Relaxed structures from a DFT study of an adatom of Sn on free-standing monolayer 2H-MoTe2

They can include metastable forms and reference structures, such as a clean host or a free molecule. Learned potentials proposed many of the starting structures, and made any amorphous part.

A slab (Mo36SnTe72), relaxed in HSE06:
109
Lattice="21.0747 0 0 -10.5374 18.2512 0 0 0 20" pbc="T T F"
Te 0.001 2.044 7.034
Te 10.537 14.173 7.02
Te 3.514 2.02 7.09
Te 7.025 2.026 7.088
Te 10.538 2.027 7.081
Te 14.051 2.026 7.088
Te 17.562 2.019 7.089
Te -1.759 5.07 7.076
Te 1.76 5.069 7.076
Te 5.27 5.067 7.073
Te 8.781 5.067 7.078
Te 12.294 5.067 7.077
Te 15.806 5.067 7.072
Te -3.51 8.112 7.076
Te 0 8.114 7.07
Te 3.511 8.112 7.077
Te 7.022 8.109 7.073
Te 10.538 8.107 7.064
Te 14.054 8.11 7.073
Te -5.263 11.153 7.069
Te -1.755 11.158 7.082
Te 1.756 11.158 7.082
Te 5.264 11.153 7.07
Te 8.777 11.15 7.073
Te 12.298 11.15 7.072
Te -7.025 14.196 7.086
Te -3.518 14.202 7.093
Te 0 14.2 7.084
Te 3.518 14.202 7.093
Te 7.026 14.196 7.087
Te -8.776 17.229 7.112
Te -5.267 17.246 7.085
Te -1.756 17.238 7.09
Te 1.757 17.238 7.09
Te 5.268 17.246 7.085
Te 8.778 17.228 7.112
Mo 10.538 12.183 8.846
Mo 3.542 0.009 8.89
Mo 10.538 0.006 8.874
Mo 17.534 0.008 8.889
Mo 0.001 0.078 8.853
Mo -1.737 3.034 8.857
Mo 1.738 3.035 8.858
Mo 8.785 3.042 8.87
Mo 12.291 3.042 8.869
Mo 5.268 3.051 8.871
Mo 15.808 3.051 8.87
Mo 0.001 6.089 8.858
Mo 3.519 6.082 8.862
Mo 7.022 6.082 8.862
Mo 10.538 6.086 8.861
Mo 14.054 6.082 8.862
Mo 17.556 6.082 8.861
Mo -5.266 9.13 8.861
Mo -1.752 9.124 8.863
Mo 1.752 9.124 8.863
Mo 5.267 9.13 8.861
Mo 8.786 9.117 8.855
Mo 12.289 9.117 8.855
Mo -7.014 12.158 8.861
Mo -3.518 12.164 8.868
Mo 0 12.173 8.87
Mo 3.519 12.163 8.869
Mo 7.015 12.158 8.861
Mo 8.842 15.149 8.855
Mo 12.233 15.148 8.854
Mo -5.272 15.232 8.877
Mo -1.752 15.21 8.876
Mo 1.753 15.21 8.876
Mo 5.274 15.232 8.878
Mo -3.513 18.249 8.879
Mo 3.514 18.249 8.879
Te -1.754 5.07 10.643
Te 1.754 5.07 10.644
Te 8.782 5.075 10.65
Te 12.293 5.075 10.65
Te -3.512 8.111 10.647
Te 3.512 8.111 10.647
Te 7.027 8.114 10.645
Te 10.538 8.112 10.648
Te 14.048 8.114 10.644
Te 8.787 11.15 10.637
Te 12.289 11.15 10.637
Te -7.043 14.188 10.64
Te 7.043 14.187 10.641
Te -8.809 17.222 10.63
Te 8.81 17.222 10.63
Te 0 2.039 10.679
Te 3.51 2.046 10.659
Te 7.027 2.035 10.658
Te 10.538 2.033 10.661
Te 14.049 2.035 10.657
Te 17.566 2.046 10.659
Te 5.27 5.077 10.656
Te 15.805 5.077 10.656
Te 0 8.109 10.651
Te -5.27 11.149 10.657
Te 5.271 11.148 10.657
Te -1.757 11.151 10.652
Te 1.757 11.151 10.652
Te -3.518 14.194 10.656
Te 0 14.193 10.664
Te 3.518 14.194 10.656
Te 10.538 14.18 10.701
Te -5.252 17.24 10.68
Te -1.751 17.238 10.662
Te 1.752 17.238 10.663
Te 5.254 17.24 10.68
Sn 10.539 17.216 12.98

A slab (Mo36SnTe72), relaxed in HSE06:
109
Lattice="21.0747 0 0 -10.5374 18.2512 0 0 0 20" pbc="T T F"
Te 0.004 2.039 6.831
Te 7.025 2.028 6.844
Te 10.537 2.028 6.843
Te 17.559 2.039 6.831
Te 1.757 5.074 6.844
Te 5.269 5.071 6.843
Te 8.781 5.071 6.847
Te 12.294 5.071 6.843
Te 15.805 5.074 6.843
Te -3.511 8.113 6.847
Te 0 8.113 6.847
Te 3.512 8.113 6.85
Te 7.025 8.112 6.843
Te 10.538 8.112 6.843
Te 14.051 8.113 6.85
Te -5.268 11.155 6.847
Te 1.756 11.155 6.847
Te 5.266 11.152 6.844
Te 12.297 11.151 6.844
Te -3.512 14.196 6.847
Te 0 14.196 6.847
Te 7.017 14.188 6.83
Te 10.546 14.187 6.83
Te -8.769 17.236 6.831
Te -5.265 17.237 6.844
Te 1.753 17.237 6.844
Te 5.258 17.236 6.831
Te 3.511 2.028 6.853
Te 14.051 2.028 6.852
Te -1.756 5.067 6.857
Te -1.756 11.154 6.852
Te 8.781 11.156 6.852
Te -7.027 14.198 6.857
Te 3.516 14.198 6.857
Te -1.756 17.237 6.85
Te 8.782 17.238 6.875
Mo 0.048 0.026 8.622
Mo 7.023 0.003 8.634
Mo 10.54 0.003 8.633
Mo 17.515 0.027 8.622
Mo 1.747 3.049 8.632
Mo 5.274 3.046 8.632
Mo 8.781 3.04 8.632
Mo 12.289 3.046 8.632
Mo 15.815 3.049 8.632
Mo 19.318 3.024 8.634
Mo 0.007 6.086 8.635
Mo 3.513 6.081 8.633
Mo 7.022 6.086 8.632
Mo 10.54 6.086 8.632
Mo 14.049 6.081 8.633
Mo 17.556 6.087 8.635
Mo -5.265 9.128 8.635
Mo -1.756 9.123 8.636
Mo 1.753 9.128 8.635
Mo 5.272 9.127 8.633
Mo 8.781 9.121 8.631
Mo 12.291 9.127 8.633
Mo -3.515 12.17 8.636
Mo 0.004 12.17 8.636
Mo 3.515 12.162 8.635
Mo 7.015 12.173 8.632
Mo 10.549 12.173 8.631
Mo 14.049 12.161 8.635
Mo -5.263 15.215 8.636
Mo -1.756 15.206 8.636
Mo 1.751 15.215 8.636
Mo 5.285 15.221 8.634
Mo 8.783 15.155 8.621
Mo 12.279 15.219 8.634
Mo -7.023 18.24 8.632
Mo 3.512 18.241 8.632
Te 8.78 17.237 10.338
Te 0.005 2.03 10.431
Te 3.513 2.029 10.412
Te 7.026 2.03 10.421
Te 10.537 2.03 10.421
Te 14.05 2.029 10.412
Te 17.557 2.03 10.431
Te -1.756 5.064 10.414
Te 1.759 5.072 10.424
Te 5.27 5.07 10.421
Te 8.781 5.071 10.416
Te 12.293 5.071 10.421
Te 15.804 5.072 10.424
Te -3.512 8.112 10.425
Te 0 8.112 10.425
Te 3.513 8.112 10.418
Te 7.026 8.112 10.421
Te 10.537 8.112 10.421
Te 14.049 8.112 10.418
Te -5.269 11.154 10.425
Te -1.756 11.154 10.421
Te 1.757 11.155 10.425
Te 5.269 11.152 10.424
Te 8.782 11.154 10.412
Te 12.294 11.152 10.424
Te -7.03 14.199 10.414
Te -3.512 14.196 10.425
Te 0.001 14.197 10.425
Te 3.518 14.199 10.414
Te 7.027 14.192 10.431
Te 10.537 14.192 10.431
Te -8.776 17.24 10.432
Te -5.266 17.239 10.424
Te -1.756 17.239 10.418
Te 1.754 17.24 10.424
Te 5.265 17.242 10.432
Sn 8.776 17.17 13.17

A slab (Mo36SnTe72, charge -1, net moment 1 μB), relaxed in r2SCAN+rVV10:
109
Lattice="21.2375 0 0 -10.6187 18.3922 0 0 0 20" pbc="T T F"
Te 0.015 2.104 6.849
Te 7.037 14.267 6.849
Te 7.08 2.044 6.907
Te 10.625 2.043 6.904
Te 14.176 2.037 6.919
Te 3.533 2.056 6.918
Te 17.714 2.052 6.882
Te -1.766 5.114 6.926
Te 1.776 5.132 6.904
Te 5.311 5.115 6.907
Te 8.853 5.11 6.912
Te 12.395 5.109 6.904
Te 15.935 5.114 6.9
Te -3.535 8.179 6.906
Te 0 8.183 6.907
Te 3.535 8.181 6.912
Te 7.078 8.175 6.907
Te 10.621 8.179 6.907
Te 14.164 8.176 6.913
Te -5.302 11.239 6.91
Te -1.766 11.241 6.915
Te 1.765 11.241 6.907
Te 5.295 11.228 6.905
Te 8.838 11.244 6.918
Te 12.394 11.242 6.909
Te -7.059 14.297 6.9
Te -3.532 14.304 6.91
Te 0.002 14.304 6.907
Te 3.54 14.304 6.926
Te 10.634 14.3 6.905
Te -8.834 17.366 6.904
Te -5.306 17.37 6.909
Te -1.765 17.37 6.913
Te 1.772 17.367 6.901
Te 5.313 17.357 6.883
Te 8.894 17.348 6.982
Mo 3.549 0.003 8.698
Mo 7.083 0.003 8.701
Mo 10.631 0.002 8.7
Mo 17.645 0.035 8.679
Mo 0.096 0.152 8.685
Mo -1.749 3.045 8.699
Mo 1.747 3.099 8.699
Mo 5.316 3.076 8.7
Mo 8.854 3.06 8.699
Mo 12.391 3.068 8.697
Mo 15.962 3.076 8.694
Mo 0.014 6.149 8.705
Mo 3.544 6.14 8.703
Mo 7.079 6.134 8.701
Mo 10.629 6.134 8.699
Mo 14.165 6.125 8.7
Mo 17.689 6.142 8.703
Mo -5.299 9.197 8.704
Mo -1.768 9.195 8.706
Mo 1.762 9.204 8.706
Mo 5.307 9.193 8.704
Mo 8.846 9.19 8.7
Mo 12.391 9.196 8.701
Mo 3.533 12.246 8.705
Mo -7.065 12.262 8.703
Mo -3.534 12.262 8.705
Mo 0.005 12.265 8.706
Mo 7.041 12.269 8.7
Mo 10.624 12.257 8.698
Mo 8.767 15.172 8.686
Mo -8.809 15.308 8.7
Mo -5.3 15.32 8.703
Mo -1.762 15.322 8.704
Mo 1.758 15.334 8.703
Mo 5.341 15.324 8.7
Mo 3.55 18.363 8.694
Te 8.893 17.349 10.336
Te 7.081 2.045 10.494
Te 10.627 2.044 10.493
Te 14.176 2.037 10.473
Te 17.712 2.036 10.505
Te 0.012 2.089 10.547
Te 3.534 2.055 10.482
Te -1.768 5.108 10.48
Te 1.776 5.127 10.502
Te 5.313 5.113 10.497
Te 8.855 5.109 10.488
Te 12.395 5.107 10.493
Te 15.934 5.107 10.499
Te -3.537 8.176 10.502
Te 0 8.181 10.505
Te 3.537 8.179 10.497
Te 7.08 8.175 10.497
Te 10.621 8.177 10.494
Te 14.162 8.173 10.491
Te -5.304 11.239 10.499
Te -1.767 11.241 10.498
Te 1.767 11.242 10.505
Te 5.299 11.23 10.502
Te 8.839 11.245 10.482
Te 12.39 11.242 10.493
Te -7.063 14.299 10.505
Te -3.533 14.306 10.499
Te 0.003 14.307 10.503
Te 3.545 14.309 10.481
Te 7.048 14.277 10.548
Te 10.624 14.302 10.488
Te -8.84 17.373 10.488
Te -5.308 17.373 10.493
Te -1.764 17.373 10.491
Te 1.778 17.372 10.499
Te 5.327 17.367 10.505
Sn 8.606 17.512 13.151

A slab (Mo36SnTe72, charge -1, net moment 3 μB), relaxed in r2SCAN+rVV10:
109
Lattice="21.2375 0 0 -10.6187 18.3922 0 0 0 20" pbc="T T F"
Te 0.004 2.059 6.837
Te 17.694 2.057 6.835
Te 7.069 14.295 6.836
Te 10.628 14.296 6.838
Te -8.836 17.368 6.838
Te 5.297 17.369 6.835
Te 3.538 2.046 6.859
Te 7.08 2.044 6.851
Te 10.618 2.044 6.851
Te 14.159 2.044 6.858
Te -1.77 5.107 6.863
Te 1.771 5.115 6.851
Te 5.309 5.111 6.852
Te 8.849 5.109 6.854
Te 12.389 5.11 6.851
Te 15.928 5.114 6.851
Te -3.538 8.175 6.854
Te -0.001 8.176 6.855
Te 3.537 8.176 6.855
Te 7.078 8.174 6.852
Te 10.62 8.174 6.851
Te 14.16 8.175 6.857
Te -5.307 11.24 6.855
Te -1.769 11.24 6.859
Te 1.769 11.24 6.855
Te 5.305 11.236 6.85
Te 8.847 11.24 6.858
Te 12.392 11.237 6.853
Te -7.08 14.306 6.861
Te -3.538 14.304 6.855
Te 0 14.305 6.854
Te 3.541 14.307 6.863
Te -5.306 17.37 6.853
Te -1.769 17.37 6.857
Te 1.766 17.369 6.851
Te 8.849 17.371 6.888
Mo 0.053 0.036 8.633
Mo 7.079 0.003 8.645
Mo 10.621 0.003 8.645
Mo 17.643 0.033 8.632
Mo 19.466 3.048 8.645
Mo 1.762 3.076 8.643
Mo 5.315 3.068 8.644
Mo 8.849 3.064 8.644
Mo 12.385 3.068 8.643
Mo 15.936 3.072 8.642
Mo 0.006 6.133 8.647
Mo 3.54 6.132 8.646
Mo 7.078 6.132 8.644
Mo 10.621 6.132 8.644
Mo 14.158 6.128 8.645
Mo 17.693 6.134 8.647
Mo -5.305 9.197 8.648
Mo -1.77 9.194 8.649
Mo 1.768 9.198 8.648
Mo 5.309 9.196 8.645
Mo 8.85 9.191 8.643
Mo 12.386 9.195 8.645
Mo -7.077 12.258 8.647
Mo -3.54 12.263 8.649
Mo 0.003 12.264 8.649
Mo 3.541 12.256 8.647
Mo 7.067 12.264 8.643
Mo 10.625 12.265 8.643
Mo -5.305 15.328 8.647
Mo -1.768 15.324 8.647
Mo 1.765 15.331 8.647
Mo 5.324 15.338 8.645
Mo 8.845 15.263 8.633
Mo 12.377 15.333 8.645
Mo -7.078 18.386 8.643
Mo 3.539 18.383 8.642
Te 8.848 17.371 10.335
Te 3.539 2.046 10.43
Te 7.08 2.045 10.438
Te 10.619 2.045 10.437
Te 14.159 2.044 10.428
Te 17.692 2.048 10.448
Te 0.005 2.051 10.448
Te -1.77 5.104 10.431
Te 1.772 5.112 10.441
Te 5.31 5.11 10.437
Te 8.849 5.109 10.434
Te 12.388 5.109 10.437
Te 15.926 5.11 10.439
Te -3.539 8.174 10.442
Te 0 8.175 10.441
Te 3.54 8.175 10.437
Te 7.08 8.174 10.437
Te 10.618 8.174 10.438
Te 14.158 8.174 10.435
Te -5.309 11.24 10.441
Te -1.769 11.24 10.438
Te 1.77 11.24 10.441
Te 5.308 11.237 10.44
Te 8.847 11.239 10.429
Te 12.389 11.238 10.438
Te -7.083 14.308 10.433
Te -3.539 14.305 10.441
Te 0.001 14.306 10.442
Te 3.545 14.309 10.431
Te 7.076 14.297 10.447
Te 10.62 14.299 10.446
Te -8.843 17.373 10.446
Te -5.307 17.372 10.438
Te -1.769 17.372 10.435
Te 1.768 17.372 10.439
Te 5.304 17.375 10.448
Sn 8.812 17.396 13.165

A slab (Mo36SnTe72, charge -2), relaxed in r2SCAN+rVV10:
109
Lattice="21.2375 0 0 -10.6187 18.3922 0 0 0 20" pbc="T T F"
Te 7.075 2.04 7.048
Te 10.624 2.039 7.046
Te -0.013 2.078 6.954
Te 17.714 2.069 6.978
Te 5.307 5.112 7.046
Te 12.395 5.111 7.047
Te 7.074 14.297 7.04
Te 10.626 14.3 7.046
Te -5.312 17.365 7.048
Te 1.774 17.364 7.048
Te 5.314 17.367 7.041
Te 3.522 2.047 7.052
Te 14.179 2.043 7.056
Te -1.767 5.086 7.096
Te 1.773 5.094 7.068
Te 8.851 5.11 7.057
Te 15.933 5.104 7.054
Te -3.53 8.172 7.06
Te -0.002 8.169 7.058
Te 3.535 8.179 7.066
Te 7.079 8.18 7.06
Te 10.622 8.18 7.059
Te 14.167 8.179 7.066
Te -5.302 11.239 7.063
Te -1.766 11.236 7.07
Te 1.768 11.237 7.065
Te 5.308 11.243 7.067
Te 12.394 11.245 7.069
Te 8.849 11.251 7.079
Te -7.076 14.306 7.067
Te -3.535 14.3 7.059
Te 0.001 14.299 7.057
Te 3.544 14.307 7.073
Te -8.854 17.37 7.052
Te -1.768 17.364 7.057
Te 8.863 17.386 7.137
Mo 3.547 0.004 8.835
Mo 10.625 -0.001 8.842
Mo 17.631 0.126 8.825
Mo 0.07 0.17 8.831
Mo 1.715 3.021 8.824
Mo 15.978 3.049 8.825
Mo 19.476 2.961 8.847
Mo 5.311 3.074 8.838
Mo 8.851 3.057 8.84
Mo 12.388 3.07 8.837
Mo 3.553 6.132 8.848
Mo 7.075 6.133 8.846
Mo 10.627 6.133 8.845
Mo 14.157 6.128 8.846
Mo -3.543 18.389 8.842
Mo 3.541 18.382 8.837
Mo 0.02 6.142 8.858
Mo 17.678 6.141 8.855
Mo -5.294 9.198 8.857
Mo -1.763 9.19 8.86
Mo 1.758 9.196 8.859
Mo 5.311 9.197 8.857
Mo 8.85 9.19 8.856
Mo 12.39 9.195 8.855
Mo -7.065 12.26 8.858
Mo -3.537 12.263 8.858
Mo 0.004 12.264 8.858
Mo 3.534 12.256 8.859
Mo 7.064 12.279 8.862
Mo 10.631 12.277 8.861
Mo 8.843 15.215 8.857
Mo -5.296 15.326 8.85
Mo -1.766 15.319 8.851
Mo 1.759 15.327 8.851
Mo 5.334 15.318 8.853
Mo 12.379 15.304 8.853
Te 8.859 17.42 10.549
Te 3.526 2.044 10.632
Te 7.072 2.042 10.631
Te 10.627 2.043 10.633
Te 14.178 2.043 10.622
Te -1.768 5.067 10.606
Te 1.773 5.074 10.629
Te 5.309 5.104 10.641
Te 8.851 5.105 10.632
Te 12.394 5.103 10.638
Te 15.931 5.085 10.638
Te 3.536 8.168 10.645
Te 7.079 8.17 10.647
Te 10.622 8.17 10.647
Te 14.167 8.167 10.641
Te -1.766 11.239 10.65
Te 8.849 11.244 10.642
Te 12.396 11.24 10.648
Te -7.073 14.313 10.644
Te -3.534 14.307 10.649
Te 3.543 14.314 10.638
Te -8.862 17.391 10.626
Te -5.317 17.379 10.64
Te -1.768 17.374 10.633
Te 1.778 17.376 10.64
Te 5.326 17.39 10.635
Te 17.737 2.012 10.745
Te -3.533 8.167 10.656
Te 0.001 8.165 10.661
Te -5.302 11.238 10.653
Te 1.768 11.237 10.654
Te 5.306 11.238 10.652
Te 0 14.307 10.652
Te 7.069 14.302 10.68
Te 10.63 14.304 10.673
Te -0.053 2.003 10.794
Sn 19.616 0.278 13.046

A slab (Mo36SnTe72, charge -2), relaxed in r2SCAN+rVV10:
109
Lattice="21.2375 0 0 -10.6187 18.3922 0 0 0 20" pbc="T T F"
Te 3.548 2.043 7.035
Te 17.68 2.019 6.972
Te -1.767 5.111 7.037
Te 1.773 5.12 7.034
Te 12.39 5.105 7.045
Te -3.532 8.177 7.046
Te 14.164 8.174 7.045
Te 8.845 11.243 7.043
Te 12.39 11.247 7.044
Te -7.075 14.312 7.044
Te 10.607 14.321 7.049
Te -8.848 17.374 7.039
Te 8.815 17.368 6.96
Te -0.012 2.032 7.125
Te 7.079 2.04 7.063
Te 10.62 2.036 7.063
Te 14.165 2.047 7.057
Te 5.301 5.106 7.074
Te 8.846 5.106 7.055
Te 15.937 5.095 7.053
Te -0.001 8.175 7.067
Te 3.536 8.178 7.062
Te 7.074 8.175 7.055
Te 10.618 8.175 7.055
Te -5.303 11.244 7.055
Te -1.765 11.246 7.054
Te 1.77 11.246 7.062
Te 5.302 11.245 7.062
Te -3.532 14.307 7.054
Te 0.004 14.308 7.068
Te 3.541 14.313 7.056
Te 7.089 14.312 7.061
Te -5.31 17.37 7.064
Te -1.765 17.368 7.061
Te 1.777 17.367 7.058
Te 5.329 17.382 7.095
Mo 3.546 0.024 8.846
Mo 17.789 0.05 8.845
Mo 15.971 3.036 8.824
Mo 1.863 3.124 8.847
Mo 12.388 3.072 8.845
Mo 19.32 3.061 8.821
Mo -3.533 6.137 8.834
Mo 0.021 6.12 8.847
Mo 10.62 6.125 8.843
Mo 14.153 6.131 8.835
Mo -5.305 9.194 8.84
Mo -1.775 9.21 8.848
Mo 8.844 9.202 8.842
Mo 12.396 9.202 8.837
Mo -7.079 12.268 8.839
Mo -3.531 12.266 8.849
Mo 7.084 12.255 8.844
Mo 10.612 12.258 8.833
Mo -8.845 15.326 8.83
Mo -5.301 15.317 8.846
Mo 8.852 15.392 8.82
Mo 10.525 18.258 8.822
Mo 14.139 0.014 8.855
Mo 5.302 3.047 8.854
Mo 8.85 3.067 8.852
Mo 3.517 6.137 8.855
Mo 7.084 6.135 8.851
Mo 1.77 9.207 8.855
Mo 5.31 9.198 8.852
Mo -0.002 12.26 8.856
Mo 3.533 12.274 8.856
Mo -1.771 15.326 8.855
Mo 1.775 15.329 8.859
Mo 5.31 15.305 8.855
Mo -3.532 18.386 8.854
Mo 0.006 18.381 8.856
Te -0.039 2.018 10.542
Te 7.081 2.041 10.645
Te 10.627 2.043 10.64
Te 14.182 2.058 10.636
Te -1.777 5.088 10.628
Te 5.305 5.108 10.635
Te 8.853 5.111 10.643
Te 12.395 5.111 10.637
Te 15.938 5.097 10.623
Te -3.541 8.167 10.637
Te -0.007 8.17 10.635
Te 3.539 8.179 10.646
Te 7.082 8.178 10.643
Te 10.622 8.177 10.629
Te 14.163 8.171 10.63
Te -5.312 11.24 10.63
Te -1.772 11.242 10.649
Te 1.77 11.245 10.65
Te 5.313 11.249 10.641
Te 8.853 11.246 10.637
Te 12.386 11.249 10.628
Te -7.089 14.31 10.635
Te -3.54 14.303 10.648
Te 0 14.305 10.648
Te 7.108 14.321 10.63
Te 10.612 14.321 10.624
Te -8.872 17.375 10.623
Te -5.317 17.367 10.636
Te -1.767 17.369 10.65
Te 5.346 17.392 10.605
Te 3.544 2.038 10.667
Te 17.751 2.028 10.75
Te 1.767 5.118 10.67
Te 3.546 14.312 10.658
Te 1.778 17.372 10.656
Te 8.863 17.437 10.774
Sn 20.17 1.319 13.04

A slab (Mo36SnTe72, charge -2), relaxed in HSE06:
109
Lattice="21.0747 0 0 -10.5374 18.2512 0 0 0 20" pbc="T T F"
Te -0.017 2.047 6.958
Te 3.49 2.019 7.048
Te 7.017 2.014 7.039
Te 10.539 2.013 7.038
Te 17.574 2.043 6.973
Te 1.753 5.053 7.05
Te 5.262 5.063 7.036
Te 8.779 5.06 7.049
Te 12.295 5.062 7.038
Te 15.806 5.057 7.044
Te -3.508 8.101 7.05
Te -0.008 8.1 7.048
Te 7.02 8.107 7.049
Te 10.537 8.107 7.049
Te -0.003 14.181 7.049
Te 7.019 14.18 7.036
Te 10.537 14.181 7.038
Te -8.788 17.229 7.041
Te -5.274 17.222 7.037
Te 1.755 17.221 7.038
Te 5.269 17.227 7.036
Te 14.067 2.016 7.052
Te -1.758 5.037 7.093
Te 3.503 8.106 7.059
Te 14.054 8.106 7.059
Te -5.268 11.145 7.055
Te -1.758 11.142 7.064
Te 1.751 11.144 7.055
Te 5.263 11.147 7.056
Te 12.294 11.148 7.057
Te 8.778 11.154 7.071
Te -7.031 14.19 7.065
Te -3.514 14.182 7.05
Te 3.514 14.19 7.067
Te -1.759 17.221 7.051
Te 8.785 17.25 7.127
Mo 0.065 0.141 8.82
Mo 17.491 0.117 8.817
Mo 19.319 2.929 8.836
Mo 1.7 3.009 8.804
Mo 5.269 3.042 8.82
Mo 8.779 3.023 8.824
Mo 12.287 3.039 8.821
Mo 15.853 3.023 8.808
Mo 0.021 6.09 8.84
Mo 3.518 6.07 8.83
Mo 7.016 6.076 8.829
Mo 10.541 6.076 8.829
Mo 14.044 6.068 8.83
Mo 17.535 6.088 8.84
Mo -5.257 9.121 8.842
Mo -1.757 9.11 8.844
Mo 1.739 9.119 8.842
Mo 5.267 9.118 8.839
Mo 8.778 9.108 8.839
Mo 12.289 9.117 8.839
Mo -3.518 12.161 8.843
Mo 0.001 12.162 8.843
Mo 3.504 12.15 8.843
Mo 7.004 12.172 8.845
Mo 10.549 12.171 8.845
Mo 14.055 12.152 8.843
Mo 8.776 15.098 8.842
Mo -5.258 15.204 8.836
Mo -1.758 15.191 8.837
Mo 1.74 15.204 8.837
Mo 5.292 15.191 8.84
Mo 12.267 15.184 8.84
Mo -7.019 18.234 8.821
Mo -3.522 18.239 8.827
Mo 0.004 18.24 8.827
Mo 3.504 18.226 8.823
Te 8.784 17.281 10.543
Te 3.49 2.021 10.6
Te 7.013 2.017 10.609
Te 10.542 2.017 10.61
Te 14.068 2.019 10.596
Te -1.758 5.022 10.579
Te 1.753 5.03 10.611
Te 15.805 5.036 10.618
Te 5.264 5.054 10.617
Te 8.779 5.055 10.607
Te 12.294 5.054 10.616
Te -3.512 8.096 10.635
Te -0.004 8.096 10.637
Te 3.504 8.094 10.617
Te 7.021 8.097 10.623
Te 10.536 8.097 10.623
Te 14.053 8.094 10.616
Te -5.268 11.144 10.631
Te -1.758 11.144 10.625
Te 1.751 11.143 10.631
Te 5.261 11.141 10.63
Te 8.778 11.146 10.616
Te 12.296 11.142 10.628
Te -7.029 14.195 10.616
Te -3.513 14.189 10.629
Te -0.004 14.189 10.63
Te 3.513 14.195 10.614
Te -5.278 17.236 10.621
Te -1.759 17.231 10.609
Te 1.758 17.234 10.621
Te 5.279 17.248 10.616
Te -8.798 17.251 10.613
Te 17.603 1.982 10.738
Te 7.015 14.182 10.655
Te 10.541 14.183 10.653
Te -0.057 1.974 10.768
Sn 19.422 0.265 13.042

A slab (Mo36SnTe72, charge +2), relaxed in HSE06:
109
Lattice="21.0747 0 0 -10.5374 18.2512 0 0 0 20" pbc="T T F"
Te 7.022 2.024 7.23
Te 10.538 2.022 7.208
Te 14.053 2.024 7.23
Te 5.272 5.056 7.228
Te 8.784 5.063 7.204
Te 12.292 5.063 7.204
Te 15.803 5.057 7.228
Te -3.515 8.1 7.214
Te 0 8.079 7.234
Te 3.515 8.1 7.214
Te 7.028 8.102 7.21
Te 10.538 8.101 7.205
Te 14.047 8.102 7.21
Te -5.273 11.145 7.215
Te -1.759 11.143 7.217
Te 1.76 11.143 7.217
Te 5.274 11.145 7.215
Te 8.787 11.145 7.232
Te 12.288 11.145 7.233
Te -3.534 14.199 7.237
Te 0 14.191 7.216
Te 3.534 14.199 7.237
Te -1.758 17.232 7.214
Te 1.759 17.232 7.214
Te 3.517 2.022 7.256
Te 17.558 2.022 7.256
Te -1.765 5.037 7.258
Te 1.765 5.037 7.258
Te -7.049 14.191 7.26
Te 7.05 14.191 7.26
Te 10.538 14.182 7.258
Te -5.285 17.247 7.258
Te 5.285 17.247 7.258
Te 0 1.985 7.371
Te -8.809 17.244 7.375
Te 8.809 17.244 7.375
Mo 5.275 3.038 9.039
Mo 8.788 3.041 9.002
Mo 12.287 3.041 9.002
Mo 15.8 3.038 9.039
Mo 0 6.051 9.039
Mo 3.526 6.085 9.021
Mo 7.034 6.076 9.003
Mo 10.538 6.076 8.996
Mo 14.041 6.076 9.002
Mo 17.549 6.085 9.021
Mo -1.762 9.112 9.007
Mo 1.762 9.112 9.007
Mo 5.272 9.116 9.003
Mo 8.786 9.107 9.004
Mo 12.289 9.107 9.004
Mo 15.804 9.116 9.003
Mo 7.021 12.143 9.024
Mo 14.054 12.143 9.024
Mo -3.52 12.155 9.009
Mo 0 12.16 9.003
Mo 3.521 12.155 9.009
Mo 10.538 12.152 9.042
Mo -5.291 15.214 9.042
Mo -1.756 15.209 9.008
Mo 1.757 15.209 9.008
Mo 5.291 15.214 9.042
Mo -3.498 18.247 9.022
Mo 0 18.247 9.002
Mo 3.498 18.247 9.022
Mo 3.546 0.045 9.086
Mo 17.529 0.045 9.086
Mo 1.817 3.033 9.085
Mo 19.258 3.033 9.085
Mo 8.811 15.145 9.088
Mo 12.264 15.145 9.088
Mo 10.538 18.244 9.211
Te 7.058 2.03 10.807
Te 10.538 2.024 10.792
Te 14.017 2.03 10.807
Te -1.79 5.108 10.833
Te 1.79 5.108 10.833
Te 5.294 5.085 10.808
Te 8.791 5.067 10.792
Te 12.284 5.067 10.792
Te 15.781 5.085 10.808
Te -3.521 8.119 10.802
Te 0 8.111 10.8
Te 3.522 8.119 10.803
Te 7.029 8.1 10.792
Te 10.538 8.092 10.794
Te 14.046 8.1 10.792
Te -5.259 11.128 10.805
Te -1.754 11.145 10.793
Te 1.755 11.145 10.793
Te 5.259 11.128 10.805
Te 8.773 11.111 10.81
Te 12.302 11.111 10.81
Te -7 14.134 10.838
Te 7.001 14.134 10.837
Te -3.505 14.183 10.801
Te 0 14.185 10.794
Te 3.505 14.183 10.801
Te -5.21 17.235 10.837
Te -1.737 17.229 10.803
Te 1.738 17.229 10.803
Te 5.211 17.235 10.837
Te 3.578 2.058 10.886
Te 17.497 2.058 10.886
Te 0 2.169 10.874
Te 10.538 14.112 10.89
Te -8.652 17.154 10.872
Te 8.652 17.154 10.872
Sn 10.538 18.24 12.796
